Relaxed structures from a DFT study of CHCHCHCHCHCH adsorbed on Al-terminated γ-TiAl(110)

They can include metastable forms and reference structures, such as a clean host or a free molecule. Learned potentials proposed many of the starting structures, and made any amorphous part.

A slab (Al48C6H6Ti36), relaxed in rev-vdW-DF2 with the first 48 atoms held:
96
Lattice="12.1905 0 0 -4.0635 11.2331 0 0 0 25" pbc="T T F"
Al 0 1.404 6
Al 4.064 1.404 6
Al 8.127 1.404 6
Al 0 4.212 6
Al 4.064 4.212 6
Al 8.127 4.212 6
Al 0 7.021 6
Al 4.064 7.021 6
Al 8.127 7.021 6
Al 0 9.829 6
Al 4.064 9.829 6
Al 8.127 9.829 6
Ti 2.032 0 7.404
Ti 6.095 0 7.404
Ti 10.159 0 7.404
Ti 2.032 2.808 7.404
Ti 6.095 2.808 7.404
Ti 10.159 2.808 7.404
Ti -2.032 5.617 7.404
Ti 2.032 5.617 7.404
Ti 6.095 5.617 7.404
Ti -2.032 8.425 7.404
Ti 2.032 8.425 7.404
Ti 6.095 8.425 7.404
Al 0 1.404 8.808
Al 4.064 1.404 8.808
Al 8.127 1.404 8.808
Al 0 4.212 8.808
Al 4.064 4.212 8.808
Al 8.127 4.212 8.808
Al 0 7.021 8.808
Al 4.064 7.021 8.808
Al 8.127 7.021 8.808
Al 0 9.829 8.808
Al 4.064 9.829 8.808
Al 8.127 9.829 8.808
Ti 2.032 0 10.212
Ti 6.095 0 10.212
Ti 10.159 0 10.212
Ti 2.032 2.808 10.212
Ti 6.095 2.808 10.212
Ti 10.159 2.808 10.212
Ti -2.032 5.617 10.212
Ti 2.032 5.617 10.212
Ti 6.095 5.617 10.212
Ti -2.032 8.425 10.212
Ti 2.032 8.425 10.212
Ti 6.095 8.425 10.212
Al 0.015 1.395 11.622
Al 4.067 1.418 11.629
Al 8.128 1.381 11.623
Al -0.025 4.175 11.597
Al 8.139 4.204 11.622
Al 4.085 4.257 11.625
Al -0.035 7.047 11.607
Al 8.129 7.018 11.645
Al -0.012 9.835 11.633
Al 8.139 9.83 11.636
Al 4.072 7.013 11.735
Al 4.062 9.809 11.659
Ti 1.854 5.599 12.939
Ti 6.075 0.005 13.043
Ti 10.167 2.726 13.016
Ti 2.066 2.847 13.045
Ti 6.111 2.818 12.993
Ti -2.014 5.585 13.01
Ti 2.041 0.027 13.056
Ti -2.077 8.433 13.066
Ti 1.997 8.413 13.066
Ti 6.156 8.458 13.147
Ti 6.144 11.184 13.068
Ti 6.196 5.626 13.185
Al 0.078 1.444 14.327
Al 4.096 1.433 14.347
Al 8.064 1.399 14.32
Al 8.225 4.134 14.33
Al -0.038 4.183 14.337
Al 4.09 4.269 14.285
Al -0.055 7.017 14.355
Al -0.029 9.835 14.35
Al 8.378 6.944 14.531
Al 3.912 9.809 14.451
Al 8.338 9.857 14.526
Al 3.457 6.975 14.666
H 5.657 7.931 14.922
C 6.185 9.922 14.888
H 6.023 11.062 14.968
C 6.127 6.901 15.064
C 5.047 5.877 15.236
H 5.153 5.343 16.196
C 7.06 7.145 16.218
C 6.822 9.669 16.207
C 7.192 8.437 16.773
H 7.251 6.292 16.878
H 6.9 10.532 16.88
H 7.71 8.502 17.735

A slab (Al48C6H6Ti36), relaxed in rev-vdW-DF2 with the first 48 atoms held:
96
Lattice="12.1905 0 0 -4.0635 11.2331 0 0 0 25" pbc="T T F"
Al 0 1.404 6
Al 4.064 1.404 6
Al 8.127 1.404 6
Al 0 4.212 6
Al 4.064 4.212 6
Al 8.127 4.212 6
Al 0 7.021 6
Al 4.064 7.021 6
Al 8.127 7.021 6
Al 0 9.829 6
Al 4.064 9.829 6
Al 8.127 9.829 6
Ti 2.032 0 7.404
Ti 6.095 0 7.404
Ti 10.159 0 7.404
Ti 2.032 2.808 7.404
Ti 6.095 2.808 7.404
Ti 10.159 2.808 7.404
Ti -2.032 5.617 7.404
Ti 2.032 5.617 7.404
Ti 6.095 5.617 7.404
Ti -2.032 8.425 7.404
Ti 2.032 8.425 7.404
Ti 6.095 8.425 7.404
Al 0 1.404 8.808
Al 4.064 1.404 8.808
Al 8.127 1.404 8.808
Al 0 4.212 8.808
Al 4.064 4.212 8.808
Al 8.127 4.212 8.808
Al 0 7.021 8.808
Al 4.064 7.021 8.808
Al 8.127 7.021 8.808
Al 0 9.829 8.808
Al 4.064 9.829 8.808
Al 8.127 9.829 8.808
Ti 2.032 0 10.212
Ti 6.095 0 10.212
Ti 10.159 0 10.212
Ti 2.032 2.808 10.212
Ti 6.095 2.808 10.212
Ti 10.159 2.808 10.212
Ti -2.032 5.617 10.212
Ti 2.032 5.617 10.212
Ti 6.095 5.617 10.212
Ti -2.032 8.425 10.212
Ti 2.032 8.425 10.212
Ti 6.095 8.425 10.212
Al 0.005 1.402 11.624
Al -0.005 4.228 11.614
Al -0.008 7.036 11.627
Al 4.072 7.003 11.633
Al 8.129 7.023 11.621
Al -0.003 9.837 11.64
Al 4.073 9.842 11.622
Al 8.135 9.843 11.625
Al 4.077 1.418 11.671
Al 8.118 1.431 11.659
Al 4.068 4.196 11.658
Al 8.114 4.179 11.655
Ti 10.176 0.022 13.046
Ti 1.992 5.617 13.032
Ti 6.145 5.597 13.024
Ti 10.14 5.62 13.014
Ti 2.08 8.42 13.005
Ti 6.101 8.436 13.008
Ti -2.066 8.458 13.04
Ti 2.055 11.231 13.019
Ti 2.031 0.066 13.111
Ti 1.967 2.814 13.053
Ti 10.259 2.818 13.06
Ti 5.92 2.815 13.363
Al 8.177 1.42 14.344
Al 8.185 4.201 14.348
Al -0.007 7.032 14.334
Al 4.094 7.065 14.344
Al 0.063 9.72 14.341
Al 8.091 9.82 14.341
Al 4.077 9.851 14.347
Al -0.086 1.391 14.445
Al -0.054 4.276 14.367
Al 3.961 4.429 14.419
Al 8.126 7.026 14.351
Al 4.112 1.083 14.608
C 2.048 1.522 14.886
H 2.209 2.674 14.943
C 4.846 2.775 15.378
H 5.977 2.869 15.402
C 2.05 1.17 16.309
H 1.645 0.184 16.561
C 4.355 3.43 16.578
H 5.012 4.218 16.98
C 2.429 1.974 17.375
C 3.287 3.099 17.414
H 3.23 3.696 18.328
H 2.064 1.648 18.356

A slab (Al48C6H6Ti36), relaxed in rev-vdW-DF2 with the first 48 atoms held:
96
Lattice="12.1905 0 0 -4.0635 11.2331 0 0 0 25" pbc="T T F"
Al 0 1.404 6
Al 4.064 1.404 6
Al 8.127 1.404 6
Al 0 4.212 6
Al 4.064 4.212 6
Al 8.127 4.212 6
Al 0 7.021 6
Al 4.064 7.021 6
Al 8.127 7.021 6
Al 0 9.829 6
Al 4.064 9.829 6
Al 8.127 9.829 6
Ti 2.032 0 7.404
Ti 6.095 0 7.404
Ti 10.159 0 7.404
Ti 2.032 2.808 7.404
Ti 6.095 2.808 7.404
Ti 10.159 2.808 7.404
Ti -2.032 5.617 7.404
Ti 2.032 5.617 7.404
Ti 6.095 5.617 7.404
Ti -2.032 8.425 7.404
Ti 2.032 8.425 7.404
Ti 6.095 8.425 7.404
Al 0 1.404 8.808
Al 4.064 1.404 8.808
Al 8.127 1.404 8.808
Al 0 4.212 8.808
Al 4.064 4.212 8.808
Al 8.127 4.212 8.808
Al 0 7.021 8.808
Al 4.064 7.021 8.808
Al 8.127 7.021 8.808
Al 0 9.829 8.808
Al 4.064 9.829 8.808
Al 8.127 9.829 8.808
Ti 2.032 0 10.212
Ti 6.095 0 10.212
Ti 10.159 0 10.212
Ti 2.032 2.808 10.212
Ti 6.095 2.808 10.212
Ti 10.159 2.808 10.212
Ti -2.032 5.617 10.212
Ti 2.032 5.617 10.212
Ti 6.095 5.617 10.212
Ti -2.032 8.425 10.212
Ti 2.032 8.425 10.212
Ti 6.095 8.425 10.212
Al 0.004 1.396 11.638
Al 4.055 1.406 11.638
Al 8.12 1.4 11.626
Al 0.001 4.201 11.615
Al 4.056 4.216 11.637
Al 0.004 7.012 11.618
Al 4.063 7.032 11.637
Al 8.133 7.015 11.628
Al -0.014 9.836 11.626
Al 4.068 9.825 11.633
Al 8.138 9.822 11.632
Al 8.136 4.214 11.677
Ti -1.985 5.583 13.021
Ti -2.001 8.364 13.042
Ti 1.996 8.447 13.029
Ti 2.045 11.226 13.044
Ti 10.149 0.007 13.067
Ti 2.026 2.82 13.074
Ti 6.091 2.81 13.059
Ti 10.158 2.759 13.054
Ti 2.016 5.628 13.07
Ti 6.076 5.636 13.052
Ti 6.121 8.457 13.078
Ti -2.048 11.215 13.063
Al 4.064 1.403 14.345
Al 4.054 7.044 14.34
Al 4.011 9.802 14.337
Al 8.187 9.797 14.343
Al 0.01 9.857 14.335
Al 0.112 1.446 14.426
Al 7.991 1.422 14.431
Al 0.089 4.242 14.353
Al 4.061 4.225 14.355
Al 8.095 6.99 14.376
Al 0.104 7.074 14.42
Al 7.837 4.218 14.514
C 10.147 1.471 14.842
C -1.954 6.551 14.944
H 10.229 0.322 14.975
C -1.727 5.048 15.291
H -2.113 7.162 15.852
C 9.284 4.386 16.016
H -0.851 5.017 16.011
C 9.76 1.854 16.218
C 9.392 3.094 16.691
H 8.878 5.128 16.732
H 9.751 1.045 16.96
H 9.028 3.084 17.724

A slab (Al48C6H6Ti36), relaxed in rev-vdW-DF2 with the first 48 atoms held:
96
Lattice="12.1905 0 0 -4.0635 11.2331 0 0 0 25" pbc="T T F"
Al 0 1.404 6
Al 4.064 1.404 6
Al 8.127 1.404 6
Al 0 4.212 6
Al 4.064 4.212 6
Al 8.127 4.212 6
Al 0 7.021 6
Al 4.064 7.021 6
Al 8.127 7.021 6
Al 0 9.829 6
Al 4.064 9.829 6
Al 8.127 9.829 6
Ti 2.032 0 7.404
Ti 6.095 0 7.404
Ti 10.159 0 7.404
Ti 2.032 2.808 7.404
Ti 6.095 2.808 7.404
Ti 10.159 2.808 7.404
Ti -2.032 5.617 7.404
Ti 2.032 5.617 7.404
Ti 6.095 5.617 7.404
Ti -2.032 8.425 7.404
Ti 2.032 8.425 7.404
Ti 6.095 8.425 7.404
Al 0 1.404 8.808
Al 4.064 1.404 8.808
Al 8.127 1.404 8.808
Al 0 4.212 8.808
Al 4.064 4.212 8.808
Al 8.127 4.212 8.808
Al 0 7.021 8.808
Al 4.064 7.021 8.808
Al 8.127 7.021 8.808
Al 0 9.829 8.808
Al 4.064 9.829 8.808
Al 8.127 9.829 8.808
Ti 2.032 0 10.212
Ti 6.095 0 10.212
Ti 10.159 0 10.212
Ti 2.032 2.808 10.212
Ti 6.095 2.808 10.212
Ti 10.159 2.808 10.212
Ti -2.032 5.617 10.212
Ti 2.032 5.617 10.212
Ti 6.095 5.617 10.212
Ti -2.032 8.425 10.212
Ti 2.032 8.425 10.212
Ti 6.095 8.425 10.212
Al 0.01 1.41 11.626
Al 4.081 1.425 11.64
Al 8.131 1.392 11.633
Al 8.121 4.202 11.62
Al 0.009 7.01 11.624
Al 8.104 7.033 11.605
Al 0.026 9.84 11.622
Al 4.064 9.808 11.633
Al 8.123 9.845 11.618
Al -0.026 4.203 11.664
Al 4.061 4.211 11.685
Al 4.058 7.002 11.652
Ti 10.107 5.654 12.948
Ti -2.04 8.46 12.95
Ti 2.049 0.007 12.998
Ti 10.171 2.727 13.042
Ti 6.126 8.447 13.045
Ti 1.962 2.832 13.134
Ti 6.154 2.814 13.107
Ti 6.126 5.611 13.09
Ti 2.011 8.384 13.065
Ti 2.092 11.222 13.061
Ti 6.093 11.229 13.075
Ti 1.968 5.556 13.193
Al 4.15 1.361 14.318
Al 4.133 7.029 14.345
Al -0.111 7.086 14.322
Al 8.161 7.054 14.33
Al -0.022 9.841 14.326
Al 8.235 9.823 14.332
Al 0.187 1.387 14.406
Al 8.095 1.444 14.434
Al 8.18 4.254 14.355
Al 4.028 9.782 14.354
Al 4.18 4.154 14.501
Al -0.691 4.465 14.725
C 2.112 4.09 14.844
C 10.314 1.427 14.88
H 10.168 0.26 14.952
H 1.814 5.118 15.232
C 1.353 3.008 15.537
H 1.971 2.343 16.167
C 10.529 1.678 16.334
C 0.11 3.55 16.295
C -0.822 2.576 16.927
H 9.973 1.021 17.018
H 0.475 4.25 17.068
H -0.859 2.592 18.022
